Relaxed structures: amorphous SiO2/HfO2 with an oxide layer of 50% Li and 50% Te

Each slab has the added oxide between SiO2 below and HfO2 above. Learned potentials melted, quenched and relaxed it. DFT then relaxed only its middle, for up to 12 steps.

A slab (Hf24Li4O106Si24Te4), relaxed in r2SCAN:
162
Lattice="10.5 0 0 0 10.5 0 0 0 29" pbc="T T F"
O 1.267 0.123 5.419
O 0.49 7.967 5.523
O 6.557 0.323 5.613
O 2.345 2.781 5.591
O 3.813 0.568 5.731
O 9.202 10.196 5.66
O 9.549 5.747 5.911
Si 2.338 1.19 6.048
O 5.148 8.707 6.02
Si 0.176 9.542 5.991
O 1.743 5.409 6.076
O 7.135 4.186 6.237
O 4.388 4.452 6.304
Si 0.481 6.482 6.309
O 7.004 6.656 6.332
Si 5.132 10.328 6.276
Si 2.765 4.144 6.446
Si 7.849 10.387 6.544
Si 8.097 5.47 6.612
Si 6.256 7.944 6.951
Si 5.749 4.013 7.127
O 7.51 8.94 7.215
O 1.971 1.234 7.632
O 0.181 9.492 7.605
O 5.652 2.505 7.681
O 7.8 0.941 7.806
O 5.297 0.058 7.902
O 0.517 6.892 7.883
O 2.685 3.723 8.016
O 8.501 5.274 8.188
O 5.387 7.601 8.282
Si 6.307 1.23 8.453
O 5.978 4.854 8.518
Si 0.326 8.301 8.673
Si 2.272 2.344 8.761
Si 7.365 5.19 9.328
O 0.946 2.699 9.62
O 9.535 8.178 9.614
O 1.626 8.708 9.573
O 3.402 1.809 9.809
Si 5.611 7.343 9.886
O 6.256 1.354 10.047
O 7.049 6.598 10.054
Li 4.026 10.072 10.289
O 7.863 4.093 10.375
O 5.67 8.855 10.489
O 3.899 4.154 10.871
O 4.57 6.548 10.851
Si 0.791 3.243 11.142
Si 3.501 2.642 11.227
O 0.938 4.848 11.25
Si 9.375 8.522 11.192
Si 1.658 8.868 11.225
O 8.073 9.425 11.386
Si 6.148 1.51 11.677
O 9.844 2.817 11.683
O 1.622 7.334 11.727
O 0.16 9.401 11.655
O 2.874 9.743 11.709
Si 8.401 3.545 11.8
Si 4.269 5.35 11.927
Si 6.556 9.144 11.864
O 2.051 2.569 11.951
O 9.237 7.119 11.969
O 4.687 2.067 12.115
O 7.368 2.383 12.199
O 6.033 0.079 12.36
Si 1.448 5.909 12.387
O 8.496 4.743 12.871
O 5.441 4.839 12.934
O 2.951 5.531 12.87
O 6.365 8.011 12.924
Si 9.209 6.163 13.275
O 0.321 5.88 13.58
Li 3.29 9.934 13.626
O 8.396 6.833 14.466
Li 3.325 2.49 14.714
O 6.577 2.766 14.669
Te 6.054 4.564 14.825
O 2.844 8.327 14.752
O 1.633 3.199 14.936
O 6.943 10.042 14.938
Hf 6.86 8.082 14.955
O 4.3 0.827 15.099
Te 0.259 2.001 15.215
O 5.2 6.894 15.187
O 1.674 0.5 15.329
Te 0.548 8.838 15.433
O 4.453 3.958 15.631
Hf 6.2 1.1 15.741
Li 0.786 4.95 15.703
O 9.727 3.659 15.793
O 9.549 9.828 16.067
Te 3.647 7.386 16.188
O 0.01 7.223 16.25
Hf 3.29 0.187 16.727
O 7.357 8.039 16.829
O 4.437 8.928 16.875
O 1.686 9.178 17.05
O 10.447 1.65 17.202
O 7.738 1.707 17.262
O 2.061 4.954 17.258
O 7.535 4.976 17.255
O 2.758 2.002 17.444
O 5.25 0.875 17.535
Hf 3.714 3.928 17.642
Hf 9.061 3.552 17.676
Hf 8.765 7 17.66
Hf 9.107 0 17.943
O 4.749 5.659 17.995
O 9.939 5.401 18.052
O 9.745 8.547 18.493
Hf 1.336 1.795 18.948
O 5.244 3.324 18.86
Hf 6.41 5.145 18.943
Hf 6.466 1.703 18.972
Hf 1.149 5.153 19
O 0.012 3.312 19.117
Hf 1.175 8.893 19.058
O 0.037 0.227 19.257
O 2.529 10.456 19.309
O 7.706 0.126 19.39
O 7.72 3.395 19.39
O 7.728 6.692 19.377
O 1.956 7.03 19.351
O 2.539 3.589 19.452
O 1.265 1.727 21.099
O 6.511 1.733 21.104
O 1.256 5.231 21.102
O 6.508 5.227 21.089
O 1.258 8.722 21.104
O 6.511 8.723 21.097
O 3.789 1.725 21.297
O 9.037 1.729 21.292
O 3.782 5.227 21.291
O 9.035 5.23 21.301
O 3.786 8.725 21.292
O 9.037 8.73 21.305
Hf 2.672 3.476 21.582
Hf 7.921 3.48 21.582
Hf 2.668 6.976 21.586
Hf 7.923 6.979 21.582
Hf 2.674 10.476 21.583
Hf 7.924 10.479 21.588
Hf 0.008 1.729 22.681
Hf 5.257 1.727 22.687
Hf 0.006 5.228 22.69
Hf 5.259 5.226 22.674
Hf 0.009 8.728 22.691
Hf 5.257 8.724 22.68
O 1.301 3.48 23.054
O 4.11 3.478 23.108
O 6.551 3.483 23.055
O 9.36 3.477 23.111
O 1.3 6.979 23.064
O 4.11 6.976 23.107
O 6.55 6.973 23.05
O 9.359 6.979 23.116
O 1.302 10.478 23.054
O 4.111 10.474 23.11
O 6.55 10.476 23.055
O 9.362 10.485 23.116

A slab (Hf24Li4O106Si24Te4), relaxed in r2SCAN:
162
Lattice="10.5 0 0 0 10.5 0 0 0 29" pbc="T T F"
O 7.506 3.908 5.335
O 5.923 6.235 5.525
O 10.264 2.8 5.613
Si 8.931 3.667 6.122
Si 6.281 4.722 6.097
O 1.143 0.468 6.243
O 2.437 2.69 6.249
O 4.933 3.802 6.169
O 3.517 6.931 6.154
O 5.306 8.948 6.167
O 9.44 5.187 6.431
Si 5.055 7.336 6.391
O 4.754 1.205 6.461
Si 0.943 2.064 6.528
O 1.452 8.335 6.649
Si 3.985 2.627 6.798
O 1.377 5.684 6.974
Si 4.836 10.209 7.126
Si 2.263 7.018 7.157
Si 1.723 9.815 7.228
O 8.547 2.899 7.504
O 6.855 5.044 7.586
O 3.308 9.922 7.553
Si 10.419 5.594 7.653
O 5.298 7.05 7.978
O 0.447 2.175 8.098
O 3.798 2.827 8.402
O 10.167 6.987 8.429
O 5.816 10.239 8.431
Si 6.586 6.3 8.57
O 7.691 7.498 8.635
O 1.031 9.946 8.65
Si 9.658 3 8.683
O 2.628 7.058 8.738
O 10.247 4.505 8.835
Si 9.053 7.489 9.582
O 9.002 2.119 9.815
O 9.399 9.088 9.866
Si 5.634 0.172 9.984
Si 3.877 2.549 9.957
O 6.25 5.67 10.05
Si 0.419 9.575 10.078
O 4.235 0.984 10.212
Si 2.173 6.997 10.286
O 2.458 2.982 10.509
O 6.751 1.168 10.624
O 4.985 3.423 10.723
O 1.526 5.548 10.73
O 1.238 8.274 10.676
O 9.06 6.673 10.917
O 5.702 9.392 10.947
Si 7.959 2.133 11.015
O 0.488 0.38 11.082
Si 6.096 4.522 11.155
O 3.496 7.102 11.211
O 7.459 3.631 11.322
Si 1.59 4.055 11.34
O 0.177 3.222 11.367
Si 0.025 1.681 11.936
O 8.895 1.556 12.227
Li 9.982 6.885 12.511
Si 6.023 9.22 12.525
O 5.637 4.963 12.65
Si 3.733 7.582 12.723
O 7.609 9.252 12.805
Li 5.106 2.018 12.892
O 2.131 4.018 12.865
O 5.343 7.822 12.922
O 3.03 9.1 12.882
O 0.816 1.722 13.355
O 5.282 10.482 13.367
O 3.408 1.798 13.589
Si 2.09 2.699 13.837
O 10.181 8.403 13.801
O 3.191 6.66 13.897
Te 9.115 4.279 14.029
Te 9 9.758 14.027
O 6.364 2.886 14.131
O 10.164 5.769 14.052
Si 6.051 4.487 14.179
Te 3.582 10.181 14.357
O 7.49 5.232 14.49
O 1.778 3.219 15.32
O 4.965 4.868 15.3
O 4.466 8.809 15.336
O 8.153 9.039 15.541
Li 10.122 6.979 15.585
Te 6.521 1.374 15.727
O 9.334 3.585 15.727
Hf 3.908 6.857 15.795
O 4.929 2.098 16.326
O 7.54 2.249 17.039
O 2.586 7.785 17.037
Hf 1.398 4.058 17.073
O 3.032 5.344 17.06
O 10.259 5.421 17.23
O 5.233 6.613 17.16
O 6.625 10.482 17.3
O 10.201 0.07 17.39
Hf 4.771 4.099 17.427
O 10.211 8.073 17.398
Hf 8.49 9.329 17.516
O 3.078 10.428 17.487
O 6.742 4.694 17.697
Hf 8.635 3.979 17.754
Hf 1.417 9.307 17.843
O 2.84 2.989 17.976
Li 4.88 9.367 17.974
O 0.057 2.935 18.06
O 7.862 7.801 18.531
O 5.157 2.596 18.845
Hf 6.377 6.52 18.849
Hf 3.397 1.29 18.893
Hf 6.683 1.357 18.944
Hf 10.32 6.588 18.893
Hf 3.202 6.722 18.888
Hf 10.037 1.312 18.996
O 8.368 2.571 19.27
O 4.665 5.183 19.29
O 1.425 5.364 19.284
O 8.631 5.361 19.339
O 4.832 7.821 19.273
O 1.482 7.984 19.33
O 8.42 10.466 19.326
O 5.007 0.129 19.436
O 1.403 0.335 19.383
O 3.167 1.2 21.042
O 6.668 1.204 21.042
O 10.168 1.2 21.044
O 3.166 6.448 21.026
O 10.17 6.448 21.03
O 6.663 6.452 21.026
O 3.167 3.918 21.227
O 6.669 3.923 21.229
O 10.171 3.919 21.225
O 3.166 9.173 21.234
O 6.668 9.177 21.237
O 10.166 9.173 21.233
Hf 1.419 5.035 21.508
Hf 4.917 5.035 21.508
Hf 8.421 5.035 21.506
Hf 1.417 10.287 21.525
Hf 4.917 10.287 21.524
Hf 8.418 10.289 21.527
Hf 3.168 2.45 22.625
Hf 6.669 2.453 22.624
Hf 10.17 2.453 22.624
Hf 3.166 7.694 22.616
Hf 6.666 7.695 22.616
Hf 10.167 7.696 22.617
O 1.421 1.153 23.001
O 4.918 1.153 23
O 8.418 1.155 23.001
O 1.417 3.597 23.043
O 4.917 3.596 23.041
O 8.421 3.598 23.039
O 1.42 6.399 22.985
O 4.915 6.398 22.983
O 8.415 6.4 22.979
O 1.415 8.841 23.047
O 4.915 8.839 23.045
O 8.418 8.841 23.049

A slab (Hf24Li4O106Si24Te4), relaxed in r2SCAN:
162
Lattice="10.5 0 0 0 10.5 0 0 0 29" pbc="T T F"
O 0.204 5.249 5.402
O 2.096 7.242 5.535
O 9.776 2.42 5.657
O 7.37 8.236 5.74
O 7.091 1.838 5.802
O 10 7.893 5.757
O 4.869 7.239 5.871
O 8.949 10.359 5.866
Si 0.604 6.722 6.022
Si 10.411 3.842 6.239
Si 8.625 1.405 6.288
Si 8.78 8.806 6.339
O 4.255 3.054 6.407
Si 3.409 7.758 6.38
O 3.461 9.398 6.404
Si 6.324 7.329 6.593
Si 5.748 2.313 6.69
O 1.421 3.504 6.822
O 7.015 5.874 6.782
O 5.224 0.851 7.211
O 9.135 4.276 7.151
Si 2.862 2.906 7.328
Si 3.783 0.12 7.435
O 2.651 1.291 7.398
O 6.499 3.457 7.562
Si 7.624 4.631 7.606
O 0.657 6.54 7.64
O 8.755 1.414 7.931
O 3.221 7.095 7.858
O 8.639 8.682 7.987
O 6.136 8.044 8.056
Si 1.826 6.92 8.681
O 3.176 3.6 8.787
Si 7.291 8.768 8.946
O 3.758 9.966 8.896
O 7.843 4.937 9.169
O 7.026 10.352 9.194
Si 8.057 1.131 9.359
O 1.776 5.599 9.625
O 1.541 8.101 9.694
O 7.081 2.329 9.832
Si 2.158 4.104 9.951
O 0.826 3.187 10.263
Si 7.414 3.861 10.289
O 9.355 1.233 10.405
O 7.607 8.027 10.352
Si 3.555 9.931 10.513
O 6 4.438 10.786
O 4.381 8.567 10.945
Si 10.004 2.602 11.05
O 8.781 3.667 11.161
O 3.149 4.156 11.219
O 10.136 7.92 11.165
O 2.059 9.858 11.157
O 4.155 0.784 11.254
Si 1.23 8.382 11.366
Si 8.614 7.671 11.588
Si 4.668 4.463 11.67
O 8.401 6.144 12.127
O 2.376 7.317 12.073
O 4.673 6 12.227
Si 3.998 7.538 12.159
Si 4.02 1.649 12.641
O 10.448 2.346 12.611
O 4.869 3.102 12.565
O 8.086 8.616 12.862
O 0.697 8.956 13.027
O 2.578 1.904 13.229
O 4.602 8.158 13.513
O 7.2 4.177 13.575
Si 8.309 5.342 13.567
O 5.094 0.989 13.724
Te 0.969 3.596 13.706
Li 5.703 9.64 13.711
O 9.774 4.719 13.921
Te 0.637 0.016 14.085
Li 5.613 6.647 14.118
Hf 6.229 2.646 14.404
O 7.64 6.489 14.578
O 9.337 10.329 14.594
Te 8.536 8.407 14.73
Te 2.578 7.472 15.092
O 4.497 3.322 15.197
O 3.977 5.975 15.175
O 0.835 2.688 15.306
O 6.957 9.239 15.307
O 1.254 6.245 15.496
O 1.398 9.49 15.509
Li 4.288 1.185 15.708
O 6.873 1.937 15.946
Si 4.057 4.597 16.046
O 2.723 4.299 16.936
O 2.742 7.862 17.025
O 5.169 0.44 17.216
O 2.606 0.954 17.209
O 5.149 4.779 17.244
O 7.828 4.583 17.331
O 7.934 7.741 17.303
O 0.062 0.879 17.376
O 5.37 7.787 17.356
Hf 6.497 9.476 17.422
Hf 1.288 2.581 17.516
O 0.185 4.392 17.486
O 0.216 7.921 17.48
Li 6.742 2.865 17.604
Hf 1.252 6.111 17.637
Hf 1.357 9.737 17.615
Hf 6.771 6.154 17.812
O 8.095 9.864 18.608
Hf 4.038 0.9 18.796
Hf 9.137 4.335 18.841
O 8.138 2.547 18.897
O 2.836 6.09 18.916
Hf 4.032 7.856 18.877
Hf 9.264 7.918 18.878
Hf 9.267 0.976 18.956
O 2.775 2.698 18.964
Hf 4.017 4.288 18.963
O 2.859 9.579 18.971
O 0.158 2.609 19.317
O 5.276 2.642 19.272
O 0.085 6.186 19.326
O 8.098 6.176 19.32
O 5.411 9.526 19.325
O 0.101 9.649 19.347
O 5.371 6.118 19.388
O 4.212 0.877 20.999
O 9.463 0.878 20.998
O 4.212 4.377 21
O 9.463 4.376 20.995
O 4.213 7.876 20.997
O 9.462 7.882 20.997
O 1.491 0.881 21.192
O 6.741 0.874 21.198
O 1.491 4.38 21.194
O 6.739 4.373 21.194
O 1.49 7.882 21.189
O 6.74 7.878 21.195
Hf 0.377 2.63 21.48
Hf 5.625 2.624 21.484
Hf 0.377 6.132 21.477
Hf 5.626 6.126 21.482
Hf 0.374 9.631 21.478
Hf 5.626 9.627 21.483
Hf 2.96 0.878 22.584
Hf 8.214 0.876 22.586
Hf 2.962 4.379 22.585
Hf 8.213 4.375 22.581
Hf 2.96 7.88 22.581
Hf 8.213 7.879 22.583
O 1.815 2.631 23.009
O 4.257 2.627 22.957
O 7.066 2.627 23.011
O 9.508 2.63 22.954
O 1.816 6.132 23.004
O 4.259 6.131 22.957
O 7.068 6.126 23.006
O 9.509 6.131 22.951
O 1.81 9.631 23.008
O 4.251 9.627 22.951
O 7.061 9.627 23.016
O 9.504 9.631 22.953

A slab (Hf24Li4O106Si24Te4), relaxed in r2SCAN:
162
Lattice="10.5 0 0 0 10.5 0 0 0 29" pbc="T T F"
O 7.592 0.254 5.33
O 5.003 0.852 5.321
O 8.409 8.034 5.335
O 2.281 0.068 5.607
O 10.147 10.115 5.556
O 7.334 5.437 5.707
O 4.732 4.597 5.77
O 6.743 2.852 5.876
Si 8.635 9.6 5.858
Si 6.46 1.243 5.99
O 2.041 4.934 6.044
Si 3.574 0.929 6.119
O 3.147 2.494 6.074
O 9.927 5.965 6.141
Si 8.407 6.592 6.166
Si 6.264 4.363 6.325
Si 3.355 4.049 6.459
Si 0.918 10.482 6.505
Si 0.693 5.272 6.911
O 0.814 1.424 7.227
O 8.428 9.501 7.467
O 3.861 0.274 7.594
O 6.341 0.931 7.583
O 0.218 3.897 7.576
O 7.872 6.981 7.658
O 0.94 9.397 7.709
O 5.873 8.886 7.774
O 6.105 4.55 7.957
O 3.555 4.084 8.084
O 1.153 6.205 8.139
Si 7.405 8.448 8.162
Si 5.293 10.36 8.235
Si 0.314 2.493 8.317
O 9.287 2.164 8.71
O 5.112 2.554 9.044
Si 4.897 4.13 8.998
Si 0.448 8.908 9.159
O 9.738 7.931 9.311
O 1.468 2.367 9.498
Si 1.547 6.525 9.66
O 7.284 8.585 9.771
O 5.31 0.125 9.85
Li 8.922 6.489 9.947
O 1.695 8.111 9.89
O 0.288 10.272 10.005
O 2.979 5.972 10.1
Si 5.39 1.681 10.317
Si 8.669 2.277 10.313
O 5.058 4.734 10.47
O 7.027 2.097 10.615
O 0.413 5.754 10.586
O 9.405 3.689 10.832
O 5.218 7.286 10.78
Si 2.256 2.252 10.941
O 3.893 1.991 11.114
Si 4.249 6.028 11.091
Si 6.67 7.911 11.096
O 9.32 1.241 11.39
Si 0.137 0.306 11.489
Si 0.246 4.399 11.47
O 1.681 3.632 11.613
O 7.812 6.908 11.639
O 1.536 1.077 11.839
O 6.435 9.128 12.204
O 3.834 5.951 12.616
Te 9.586 7.927 12.658
O 10.419 9.714 12.684
O 10.418 4.874 12.978
O 4.235 9.422 13.706
O 8.37 8.46 13.994
O 0.242 7.203 14.09
Te 6.227 8.911 14.072
O 5.756 7.143 14.23
O 4.144 1.728 14.265
Si 0.563 5.593 14.289
Te 3.099 0.166 14.512
Hf 4.124 5.83 14.619
O 5.16 4.146 14.675
O 2.079 5.362 14.753
Si 4.991 2.682 15.338
O 6.414 1.884 15.521
O 10.197 4.925 15.519
Te 8.26 5.069 15.893
Li 8.93 8.698 15.899
O 3.571 10.324 16.258
O 8.679 2.949 16.393
O 4.006 6.591 16.442
O 8.671 6.844 16.395
O 8.356 0.146 16.453
Si 7.695 1.624 16.491
O 4.177 2.868 16.686
Li 1.225 4.901 16.787
O 7.751 4.939 17.761
O 7.258 1.721 18.081
O 2.157 8.463 18.142
O 2.091 1.52 18.217
O 10.224 4.994 18.2
O 9.963 8.564 18.167
O 2.551 4.934 18.26
O 7.495 8.455 18.258
Hf 3.256 10.242 18.306
O 9.804 1.49 18.418
Hf 3.602 6.922 18.365
Hf 8.883 6.808 18.535
Hf 3.558 3.041 18.585
Hf 8.962 3.322 18.636
Hf 8.745 10.178 18.58
O 4.638 8.845 18.724
O 4.564 1.102 18.995
O 5.215 6.514 19.399
O 5.178 3.477 19.582
Hf 0.838 1.474 19.817
Hf 6.228 1.79 19.84
Hf 1.094 5.03 19.783
Hf 6.248 8.206 19.769
Hf 0.91 8.495 19.761
Li 6.16 5.026 20.038
O 10.373 6.751 19.956
O 10.405 3.314 20.053
O 10.219 10.191 20.062
O 7.339 10.322 20.117
O 7.73 3.19 20.214
O 2.391 6.779 20.179
O 7.705 6.768 20.2
O 2.294 10.222 20.171
O 2.361 3.207 20.257
O 1.191 1.503 21.884
O 6.44 1.506 21.895
O 1.188 5.007 21.888
O 6.436 5.009 21.9
O 1.187 8.498 21.884
O 6.434 8.502 21.896
O 3.72 1.502 22.085
O 8.967 1.504 22.089
O 3.719 5.003 22.081
O 8.965 5.004 22.088
O 3.716 8.5 22.09
O 8.963 8.5 22.093
Hf 2.604 3.252 22.366
Hf 7.852 3.253 22.381
Hf 2.602 6.75 22.369
Hf 7.849 6.752 22.383
Hf 2.606 10.251 22.367
Hf 7.855 10.252 22.378
Hf 5.19 1.501 23.478
Hf 10.445 1.5 23.472
Hf 5.184 5.001 23.482
Hf 10.439 5.001 23.474
Hf 5.188 8.5 23.482
Hf 10.443 8.498 23.473
O 1.238 3.248 23.841
O 1.238 6.754 23.848
O 1.238 10.249 23.837
O 6.485 10.254 23.849
O 6.484 3.249 23.856
O 4.041 3.254 23.898
O 9.297 3.254 23.903
O 4.041 6.748 23.901
O 9.296 6.749 23.905
O 6.484 6.756 23.861
O 4.043 10.253 23.901
O 9.298 10.252 23.901

A slab (Hf24Li4O106Si24Te4), relaxed in r2SCAN:
162
Lattice="10.5 0 0 0 10.5 0 0 0 29" pbc="T T F"
O 1.678 7.81 5.311
O 2.26 10.498 5.544
O 1.025 2.388 5.754
O 1.518 5.007 5.809
O 9.948 6.637 5.777
O 4.038 8.484 5.963
O 7.526 5.428 6.082
Si 1.042 6.544 6.093
Si 2.509 8.99 6.069
Si 2.102 1.363 6.419
O 3.497 2.172 6.409
O 5.216 6.1 6.444
O 5.747 3.474 6.484
Si 0.705 3.779 6.529
O 9.637 4.157 6.502
O 5.687 0.768 6.569
Si 9.001 5.64 6.631
Si 6.244 4.941 6.93
Si 4.978 2.168 7.024
Si 4.938 7.596 6.972
O 6.199 8.6 7.244
O 2.074 9.091 7.622
O 1.365 6.654 7.692
Si 6.011 10.142 7.711
O 1.629 1.094 7.968
O 0.963 3.523 8.131
O 8.922 6.267 8.123
O 4.189 7.248 8.34
O 7.383 0.137 8.378
O 9.574 1.588 8.428
O 6.573 4.87 8.537
Si 1.471 7.997 8.617
O 4.911 2.234 8.667
O 4.709 10.22 8.736
Si 0.591 2.062 8.771
O 10.448 8.305 9.044
Si 8.236 1.189 9.246
Si 9.171 7.272 9.401
O 7.51 7.233 9.672
Si 4.697 1.037 9.808
Si 7.048 5.649 9.864
Si 3.797 7.271 9.893
O 2.307 7.953 9.995
O 7.723 2.456 10.121
O 0.833 1.804 10.31
O 8.811 0.152 10.406
O 8.288 4.888 10.54
O 3.425 1.705 10.597
O 3.424 5.842 10.588
O 4.964 7.998 10.698
O 5.874 5.295 10.893
O 5.662 0.632 11.048
O 9.64 7.031 10.968
Si 8.281 3.471 11.317
Li 1.157 7.099 11.612
O 9.865 3.35 11.691
Si 4.498 5.313 11.699
Si 0.416 2.142 11.82
Si 8.873 0.039 12.013
Si 3.387 2.354 12.086
O 4.031 3.867 12.219
O 7.158 7.518 12.221
Si 5.58 7.837 12.208
Si 8.782 7.535 12.317
O 9.289 9.058 12.469
O 10.134 0.939 12.564
O 1.828 2.448 12.555
O 7.48 0.439 12.669
O 7.447 3.365 12.687
Si 5.816 0.326 12.797
O 4.752 6.516 12.802
O 5.28 9.245 12.89
O 4.274 1.351 13.029
O 1.512 7.13 13.369
O 9.238 6.698 13.557
Li 1.911 8.796 14.277
O 5.949 0.536 14.494
O 10.006 4.413 14.609
Hf 7.493 3.568 14.7
Hf 0.357 6.468 14.746
O 3.126 3.015 14.933
O 7.187 5.379 14.946
Hf 4.291 1.345 15.249
O 3.313 9.975 15.328
Te 3.625 4.731 15.511
O 5.784 2.919 15.625
O 1.833 5.251 15.691
Te 7.361 7.248 15.747
O 0.803 8.237 15.722
O 8.803 2.563 15.919
Te 0.087 3.299 15.995
Li 6.854 10.399 16.175
O 9.165 6.816 16.275
Te 3.761 8.7 16.712
O 7.986 8.982 16.745
O 6.285 6.563 17.096
Hf 9.963 8.669 17.105
O 3.989 1.49 17.208
O 5.382 9.434 17.186
O 3.942 4.374 17.32
O 10.051 0.163 17.41
O 10.29 4.505 17.375
Li 8.496 1.76 17.588
O 6.786 1.087 17.839
Hf 5.733 2.769 17.789
O 6.99 4.168 18.074
O 2.818 9.62 18.09
O 3.004 6.977 18.661
O 0.317 8.418 18.875
O 1.962 2.919 18.98
Hf 3.221 1.327 19.073
O 9.635 2.372 19.051
Hf 6.706 5.955 19.055
Hf 6.531 9.822 19.122
O 6.856 7.929 19.201
Hf 10.138 0.502 19.32
Hf 3.163 4.602 19.295
O 4.505 2.862 19.403
Hf 10.136 4.263 19.393
Hf 2.163 8.385 19.592
O 4.805 0.118 19.849
O 8.565 5.442 19.828
O 1.567 0.215 19.897
O 1.316 5.336 19.893
O 4.928 5.507 19.878
O 8.319 10.489 19.857
O 3.128 4.09 21.523
O 6.63 4.09 21.524
O 10.13 4.092 21.526
O 3.13 9.341 21.512
O 6.627 9.343 21.512
O 10.13 9.346 21.51
O 3.129 1.367 21.706
O 6.629 1.367 21.71
O 10.129 1.371 21.708
O 3.13 6.614 21.717
O 6.63 6.615 21.716
O 10.13 6.617 21.706
Hf 1.378 0.252 21.994
Hf 4.878 0.251 21.992
Hf 8.379 0.254 21.993
Hf 1.378 5.5 22.007
Hf 4.879 5.5 22.008
Hf 8.38 5.5 22.008
Hf 3.129 2.833 23.102
Hf 6.629 2.833 23.104
Hf 10.129 2.833 23.106
Hf 3.13 8.089 23.099
Hf 6.63 8.089 23.098
Hf 10.13 8.088 23.093
O 1.379 1.683 23.525
O 4.877 1.684 23.523
O 8.379 1.684 23.526
O 1.38 4.126 23.479
O 4.878 4.126 23.477
O 8.378 4.126 23.48
O 1.375 6.939 23.528
O 4.88 6.939 23.531
O 8.383 6.94 23.528
O 1.378 9.379 23.465
O 4.877 9.38 23.466
O 8.376 9.379 23.462

A slab (Hf24Li4O106Si24Te4), relaxed in r2SCAN:
162
Lattice="10.5 0 0 0 10.5 0 0 0 29" pbc="T T F"
O 0.426 2.668 5.288
O 3.056 2.138 5.41
O 5.72 2.302 5.353
O 8.345 2.953 5.44
O 6.562 4.777 5.918
Si 6.883 3.196 6.048
Si 9.728 3.36 6.148
Si 4.426 1.811 6.201
Si 1.737 2.535 6.244
O 4.343 6.039 6.243
O 10.031 4.957 6.273
O 3.531 8.483 6.321
O 1.696 6.511 6.422
O 4.562 0.267 6.577
Si 3.181 6.99 6.823
O 1.871 3.975 7.012
Si 5.746 5.693 6.967
Si 0.891 5.282 7.113
O 1.403 1.349 7.32
Si 4.098 9.515 7.444
O 6.633 6.939 7.455
O 4.299 2.592 7.624
O 6.863 2.815 7.643
O 9.836 2.84 7.703
O 9.449 0.381 8.177
Si 0.095 1.511 8.275
O 5.412 4.876 8.329
O 5.341 8.984 8.333
Si 5.512 3.273 8.443
O 3.284 7.019 8.457
O 7.892 8.933 8.505
O 2.936 9.624 8.595
O 0.522 5.616 8.652
Si 6.588 8.017 8.659
Si 8.345 10.312 9.152
O 6.942 0.616 9.275
Si 2.665 8.262 9.417
O 1.087 7.95 9.643
O 0.518 1.664 9.809
O 5.633 2.666 9.99
Si 0.659 6.437 10.032
O 6.327 7.532 10.18
O 7.401 4.923 10.435
Si 6.02 1.138 10.491
O 9.036 10.274 10.623
O 9.895 3.836 10.738
O 4.623 0.383 10.781
O 2.089 3.392 10.81
O 9.714 6.388 10.774
O 3.284 8.544 10.874
Si 0.582 2.75 10.992
O 4.404 4.971 11.04
O 1.848 5.913 11.035
Si 8.908 5.032 11.181
Si 2.853 4.701 11.45
O 6.985 0.844 11.803
Si 6.339 7.891 11.764
Si 3.994 9.711 11.766
Te 6.235 4.714 11.979
Si 8.154 10.199 11.965
O 7.727 8.644 12.076
O 0.337 2.109 12.439
O 5.25 8.892 12.375
O 6.122 6.499 12.569
O 8.346 4.979 12.687
O 3.127 10.351 12.939
O 2.895 4.32 13.054
Te 3.268 2.266 13.325
O 9 10.468 13.329
O 5.183 2.263 13.388
Li 1.83 10.015 14.228
Hf 10.046 2.05 14.317
O 7.975 2.676 14.3
Li 8.793 4.658 14.489
Li 1.881 4.506 14.719
O 0.071 3.791 14.832
Si 8.821 9.742 14.815
O 7.443 8.895 14.903
O 1.149 1.095 14.997
Te 6.301 2.52 15.132
O 3.196 2.718 15.112
O 10.013 8.667 15.052
O 6.016 4.311 15.173
O 1.94 8.77 15.687
O 9.001 0.532 15.754
Te 3.845 8.053 15.965
O 3.042 6.367 16.133
Si 7.218 7.956 16.244
O 5.731 7.297 16.284
Si 0.496 8.453 16.331
O 8.22 6.706 16.403
Hf 2.048 1.883 16.691
Li 6.067 5.392 16.774
O 3.337 0.478 17.022
O 0.449 7.027 17.122
O 2.74 3.714 17.358
O 7.493 9.065 17.434
O 0.173 1.828 17.544
O 0.095 9.478 17.547
O 7.486 4.444 17.73
O 7.395 1.658 17.758
O 0.214 4.553 17.84
Hf 1.999 5.618 17.838
O 3.82 8.506 17.825
Hf 9.044 0.624 17.966
Hf 9.038 5.651 18.006
O 3.897 5.624 18.622
Hf 3.706 0.296 18.937
O 4.929 1.869 18.983
O 2.283 1.878 19.116
Hf 7.321 3.1 19.206
Hf 3.814 3.526 19.247
O 9.062 7.264 19.205
Hf 0.349 3.031 19.274
O 6.018 7.001 19.334
O 1.897 7.073 19.317
Hf 0.393 8.408 19.314
Hf 7.26 8.481 19.359
O 9.146 1.932 19.545
Hf 4.096 7.406 19.51
O 5.421 9.602 19.739
O 9.043 9.768 19.689
O 1.938 4.398 19.808
O 9.04 4.434 19.765
O 2.045 9.699 19.774
O 5.655 4.195 19.852
O 0.303 3.208 21.419
O 3.805 3.208 21.416
O 7.313 3.206 21.42
O 0.303 8.459 21.409
O 3.804 8.46 21.409
O 7.308 8.455 21.411
O 0.303 0.486 21.603
O 3.807 0.486 21.605
O 7.306 0.483 21.601
O 0.301 5.733 21.611
O 3.803 5.732 21.613
O 7.306 5.732 21.612
Hf 2.051 4.619 21.902
Hf 5.554 4.62 21.903
Hf 9.053 4.615 21.906
Hf 2.053 9.872 21.889
Hf 5.555 9.869 21.893
Hf 9.054 9.866 21.889
Hf 7.307 1.948 22.998
Hf 0.303 1.951 22.999
Hf 3.806 1.955 22.998
Hf 0.302 7.207 22.995
Hf 3.801 7.208 22.996
Hf 7.304 7.205 22.998
O 2.054 0.804 23.418
O 5.558 0.804 23.421
O 9.052 0.799 23.419
O 2.055 3.245 23.373
O 5.553 3.246 23.373
O 9.055 3.243 23.381
O 2.051 6.058 23.426
O 5.553 6.06 23.425
O 9.051 6.056 23.428
O 2.05 8.499 23.361
O 5.55 8.5 23.367
O 9.054 8.498 23.367
